Relaxed structures from a DFT study of these cases:
- rutile TiO2 with 2 Ga for Ti and 2 interstitial Li in 8 formula units; lowest arrangement found, stress-free
- anatase TiO2 with 2 Ga for Ti and 2 interstitial Li in 8 formula units; lowest arrangement found, stress-free

They can include metastable forms, forms that only their symmetry keeps from distorting, and reference structures, such as a clean host or a free molecule. Many lattices were held, and may come from another functional. Learned potentials proposed many of the starting structures, and made any amorphous part.

A crystal, started in the rutile structure (GaLiTi3O8), loosely relaxed in PBEsol with the lattice free:
{"group": "Ima2", "cell": {"a": 6.442, "b": 7.344, "c": 11.616}, "sites": [["Ga", "4b", 0.25, 0.1907, 0.5085], ["Li", "4a", 0, 0, 0.0657], ["O", "4b", 0.25, 0.5609, 0.7514], ["O", "4b", 0.25, 0.564, 0.0107], ["O", "4b", 0.25, 0.5761, 0.2623], ["O", "4b", 0.25, 0.5867, 0.5082], ["O", "8c", 0.0551, 0.2323, 0.3811], ["O", "8c", 0.057, 0.2414, 0.132], ["Ti", "4b", 0.25, 0.1836, 0.2598], ["Ti", "4b", 0.25, 0.7173, 0.1353], ["Ti", "4b", 0.25, 0.7372, 0.3847]]}

A crystal, started in the rutile structure (GaLiTi3O8), loosely relaxed in PBEsol with the lattice free:
{"group": "Ima2", "cell": {"a": 6.501, "b": 6.822, "c": 11.731}, "sites": [["Ga", "4b", 0.25, 0.7194, 0.8843], ["Li", "4a", 0, 0, 0.8316], ["O", "4b", 0.25, 0.546, 0.0108], ["O", "4b", 0.25, 0.553, 0.4965], ["O", "4b", 0.25, 0.5572, 0.2542], ["O", "4b", 0.25, 0.5588, 0.7504], ["O", "8c", 0.0544, 0.2421, 0.1285], ["O", "8c", 0.0562, 0.2437, 0.3768], ["Ti", "4b", 0.25, 0.2022, 0.2508], ["Ti", "4b", 0.25, 0.217, 0.0037], ["Ti", "4b", 0.25, 0.7167, 0.1288]]}

A crystal, started in the rutile structure (GaLiTi3O8), loosely relaxed in PBEsol with the lattice free:
{"group": "C2", "cell": {"a": 9.278, "b": 11.647, "c": 6.664, "beta": 134.1}, "sites": [["Ga", "4c", 0.2368, 0.9946, 0.5159], ["Li", "2a", 0, 0.0946, 0], ["Li", "2b", 0, 0.485, 0.5], ["O", "4c", 0.0523, 0.8655, 0.319], ["O", "4c", 0.0535, 0.1226, 0.3209], ["O", "4c", 0.0556, 0.3726, 0.3269], ["O", "4c", 0.0567, 0.6165, 0.3218], ["O", "4c", 0.2287, 0.9971, 0.1681], ["O", "4c", 0.231, 0.2412, 0.1749], ["O", "4c", 0.2327, 0.7461, 0.1802], ["O", "4c", 0.2366, 0.4926, 0.1748], ["Ti", "4c", 0.2149, 0.6226, 0.9862], ["Ti", "4c", 0.2234, 0.8709, 0.9795], ["Ti", "4c", 0.2235, 0.2486, 0.4601]]}

A crystal, started in the rutile structure (2 Ga, 2 Li, 16 O and 6 Ti atoms), loosely relaxed in PBEsol with the lattice free:
26
Lattice="5.3192 5.2667 -0.0063 4.6139 -4.5612 -0.0011 -4.9618 -0.3496 -5.7428" pbc="T T T"
O 3.099 -1.366 -5.74
Ga -0.287 -0.328 -5.672
Ti -0.006 -4.485 -5.616
O 1.31 -3.267 -5.594
O -1.66 -1.607 -5.613
Li 0.194 2.466 -5.353
O 1.133 3.943 -4.354
O -0.755 1.018 -4.307
Ti 2.802 2.714 -4.26
Ti 2.249 -2.177 -4.169
O 0.827 -0.906 -4.169
O 4.137 1.298 -4.219
O 3.275 -1.244 -2.87
Ti 0.328 0.438 -2.858
O 1.659 1.632 -2.881
Ga 4.68 0.035 -2.819
O 1.585 -3.156 -2.73
O 3.415 3.571 -2.744
O 3.847 -3.589 -1.36
Ti 2.271 -2.107 -1.373
O 5.784 -0.581 -1.371
O 3.971 1.164 -1.363
Ti 2.715 2.558 -1.37
O 0.962 -0.735 -1.349
Li 7.39 0.584 -1.302
O 6.87 2.138 -0.012

A crystal, started in the rutile structure (GaLiTi3O8), relaxed in PBEsol with the lattice free:
{"group": "C2", "cell": {"a": 9.892, "b": 11.493, "c": 6.495, "beta": 130.72}, "sites": [["Ga", "4c", 0.1875, 0.4964, 0.4427], ["Li", "2a", 0, 0.8749, 0], ["Li", "2b", 0, 0.0284, 0.5], ["O", "4c", 0.059, 0.2375, 0.8098], ["O", "4c", 0.0625, 0.4983, 0.8139], ["O", "4c", 0.0931, 0.75, 0.8635], ["O", "4c", 0.0959, 0.9887, 0.8561], ["O", "4c", 0.229, 0.1129, 0.6703], ["O", "4c", 0.2317, 0.3663, 0.2906], ["O", "4c", 0.2354, 0.3673, 0.6743], ["O", "4c", 0.2381, 0.6252, 0.6798], ["Ti", "4c", 0.18, 0.2403, 0.4416], ["Ti", "4c", 0.2296, 0.6187, 0.9632], ["Ti", "4c", 0.2434, 0.3697, 0.0139]]}

A crystal, started in the rutile structure (GaLiTi3O8), relaxed in r2SCAN+rVV10 with the lattice free:
{"group": "C2", "cell": {"a": 9.67, "b": 11.542, "c": 6.519, "beta": 131.73}, "sites": [["Ga", "4c", 0.1975, 0.4953, 0.4554], ["Li", "2a", 0, 0.8787, 0], ["Li", "2b", 0, 0.0238, 0.5], ["O", "4c", 0.0571, 0.2396, 0.8149], ["O", "4c", 0.0613, 0.4964, 0.819], ["O", "4c", 0.0813, 0.7487, 0.8511], ["O", "4c", 0.0851, 0.989, 0.8493], ["O", "4c", 0.2284, 0.1135, 0.6713], ["O", "4c", 0.2348, 0.6238, 0.678], ["O", "4c", 0.2356, 0.3671, 0.6781], ["O", "4c", 0.2473, 0.3684, 0.3083], ["Ti", "4c", 0.1921, 0.2407, 0.4544], ["Ti", "4c", 0.229, 0.6194, 0.9635], ["Ti", "4c", 0.2478, 0.37, 0.0221]]}

A crystal, started in the rutile structure (GaLiTi3O8), relaxed in LDA with the lattice free:
{"group": "C2", "cell": {"a": 9.123, "b": 11.574, "c": 6.554, "beta": 133.92}, "sites": [["Ga", "4c", 0.2258, 0.495, 0.4923], ["Li", "2a", 0, 0.8877, 0], ["Li", "2b", 0, 0.9969, 0.5], ["O", "4c", 0.0494, 0.243, 0.8183], ["O", "4c", 0.0561, 0.7485, 0.8286], ["O", "4c", 0.0581, 0.9916, 0.8322], ["O", "4c", 0.0593, 0.4972, 0.8244], ["O", "4c", 0.2259, 0.1162, 0.6731], ["O", "4c", 0.2297, 0.3665, 0.6797], ["O", "4c", 0.2316, 0.6247, 0.6808], ["O", "4c", 0.2323, 0.8729, 0.6754], ["Ti", "4c", 0.2268, 0.3667, 0.0081], ["Ti", "4c", 0.2394, 0.7404, 0.4659], ["Ti", "4c", 0.2448, 0.1182, 0.014]]}
